Relaxed surfaces of PtTh2N2 (P-3m1)

Miller indices refer to the conventional cell with roughly a = 4.0 Å, c = 7.0 Å. A slab's termination, or an adsorbate's site, needn't be the most stable one. Unless it was free, the lattice is the bulk crystal's, which may come from another functional.

A (01-11) slab (10 N, 5 Pt and 10 Th atoms), relaxed in r2SCAN+rVV10:
25
Lattice="4.005 0 0 -2.0025 7.8141 0 0 0 29.8811" pbc="T T F"
N 2.002 4.268 8.024
Th 0 5.305 8.584
Pt 2.002 7.783 8.603
Th 2.002 2.244 8.994
N 0 3.233 9.749
N 0 5.945 10.877
Th 2.002 7.003 11.623
Pt 2.002 1.528 11.881
Th 0 3.857 12.018
N 2.002 4.911 12.745
N 2.002 7.528 14.005
Th 2.002 0.73 14.815
Pt 0 3.079 14.941
Th 2.002 5.428 15.066
N 0 6.445 15.876
N 2.002 1.247 17.136
Th 0 2.301 17.864
Pt 2.002 4.63 18.001
Th 0 6.969 18.258
N 0 0.213 19.005
N 0 2.925 20.132
Th 2.002 3.914 20.887
Th 0 0.853 21.297
Pt 0 6.189 21.278
N 2.002 1.89 21.857

A (0001) slab (8 N, 4 Pt and 8 Th atoms), relaxed in r2SCAN+rVV10:
20
Lattice="4.005 0 0 0 6.9368 0 0 0 29.6242" pbc="T T F"
Pt 0 0.093 7.999
Th 2.002 5.901 9.772
Th 0 2.194 9.927
N 0 4.524 10.303
N 2.002 1.219 10.525
N 2.002 5.794 12.144
N 0 2.276 12.273
Th 0 4.619 12.686
Th 2.002 1.139 12.886
Pt 2.002 3.626 14.792
Pt 0 6.78 14.832
Th 0 2.33 16.739
Th 2.002 5.786 16.938
N 2.002 1.192 17.351
N 0 4.611 17.48
N 0 2.249 19.1
N 2.002 5.881 19.321
Th 2.002 1.274 19.697
Th 0 4.504 19.853
Pt 2.002 3.375 21.625

A (01-12) slab (24 N, 12 Pt and 24 Th atoms), relaxed in r2SCAN+rVV10:
60
Lattice="8.01 0 0 0 9.8564 0 0 0 30.404" pbc="T T F"
Pt 0 9.48 7.886
N 0 6.031 8.277
N 4.005 6.35 8.299
Th 1.887 7.34 8.5
Th 6.123 7.34 8.5
Th 4.005 4.678 9.816
Th 0 4.539 9.905
Pt 2.06 2.348 10.086
Pt 5.95 2.348 10.086
N 1.982 5.793 10.268
N 6.028 5.793 10.268
N 2.087 8.737 10.439
N 5.923 8.737 10.439
Th 0 0.112 10.722
Th 4.005 0.162 10.931
Th 2.013 7.146 12.194
Th 5.997 7.146 12.194
N 0 8.352 12.475
N 4.005 8.406 12.614
N 0 1.404 12.835
Pt 4.005 4.892 12.779
N 4.005 1.427 12.932
Pt 0 4.926 12.863
Th 1.984 2.627 13.306
Th 6.026 2.627 13.306
Th 0 9.599 14.513
Th 4.005 9.616 14.623
N 1.979 0.961 14.986
N 6.031 0.961 14.986
Pt 1.967 7.323 15.202
Pt 6.043 7.323 15.202
N 1.979 3.829 15.418
N 6.031 3.829 15.418
Th 4.005 5.03 15.781
Th 0 5.047 15.891
Th 1.984 2.162 17.098
Th 6.026 2.162 17.098
N 4.005 3.363 17.472
Pt 0 9.72 17.541
N 0 3.386 17.569
Pt 4.005 9.754 17.625
N 4.005 6.24 17.79
N 0 6.294 17.929
Th 2.013 7.5 18.21
Th 5.997 7.5 18.21
Th 4.005 4.628 19.473
Th 0 4.678 19.682
N 2.087 5.909 19.965
N 5.923 5.909 19.965
N 1.982 8.853 20.136
N 6.028 8.853 20.136
Pt 2.06 2.442 20.318
Pt 5.95 2.442 20.318
Th 0 0.251 20.499
Th 4.005 0.111 20.588
Th 1.887 7.306 21.904
Th 6.123 7.306 21.904
N 4.005 8.296 22.105
N 0 8.615 22.127
Pt 0 5.166 22.518

A (01-13) slab (12 N, 6 Pt and 12 Th atoms), relaxed in r2SCAN+rVV10:
30
Lattice="4.005 0 0 -2.0025 12.5419 0 0 0 27.4298" pbc="T T F"
N 2.002 3.183 8.134
Th 0 4.267 8.191
Pt 0 9.727 9.098
N 0 6.153 9.595
Th 2.002 7.706 9.946
Th 2.002 1.85 10.025
N 0 3.19 10.147
Pt 2.002 12.148 10.207
Th 0 5.026 11.696
N 2.002 9.132 11.805
Th 0 10.413 11.835
N 2.002 6.296 11.853
Pt 2.002 2.954 12.791
N 0 12.099 13.514
Th 0 0.782 13.71
Th 2.002 7.85 13.72
N 0 9.076 13.916
Pt 0 5.678 14.638
N 0 2.337 15.576
Th 0 10.762 15.594
N 2.002 12.043 15.625
Th 2.002 3.606 15.734
Pt 2.002 9.026 17.223
N 2.002 5.443 17.282
Th 0 6.782 17.404
Th 0 0.927 17.484
N 2.002 2.479 17.834
Pt 0 11.448 18.332
Th 2.002 4.366 19.239
N 0 5.449 19.296

A (01-11) slab (14 N, 7 Pt and 14 Th atoms), relaxed in r2SCAN+rVV10 with the first 9 atoms held:
35
Lattice="4.005 0 0 -2.0025 7.8141 0 0 0 36.0972" pbc="T T F"
Th 2.002 5.407 15.077
N 0 6.442 15.855
N 2.002 1.255 17.134
Th 0 2.29 17.912
Pt 2.002 4.619 18.049
Th 0 6.947 18.185
N 0 0.168 18.963
N 0 2.795 20.242
Th 2.002 3.83 21.02
N 2.002 4.259 8.032
Th 0 5.296 8.596
Pt 2.002 7.771 8.615
Th 2.002 2.235 8.995
N 0 3.219 9.757
N 0 5.926 10.888
Th 2.002 6.983 11.633
Pt 2.002 1.509 11.873
Th 0 3.839 12.03
N 2.002 4.892 12.757
N 2.002 7.52 14.005
Th 2.002 0.733 14.801
Pt 0 3.077 14.967
Pt 0 6.16 21.13
Th 0 0.69 21.296
N 2.002 1.717 22.092
N 2.002 4.345 23.34
Th 0 5.398 24.067
Pt 2.002 7.728 24.224
Th 2.002 2.254 24.464
N 0 3.311 25.209
N 0 6.018 26.34
Th 2.002 7.002 27.102
Pt 2.002 1.466 27.483
Th 0 3.941 27.501
N 2.002 4.978 28.065
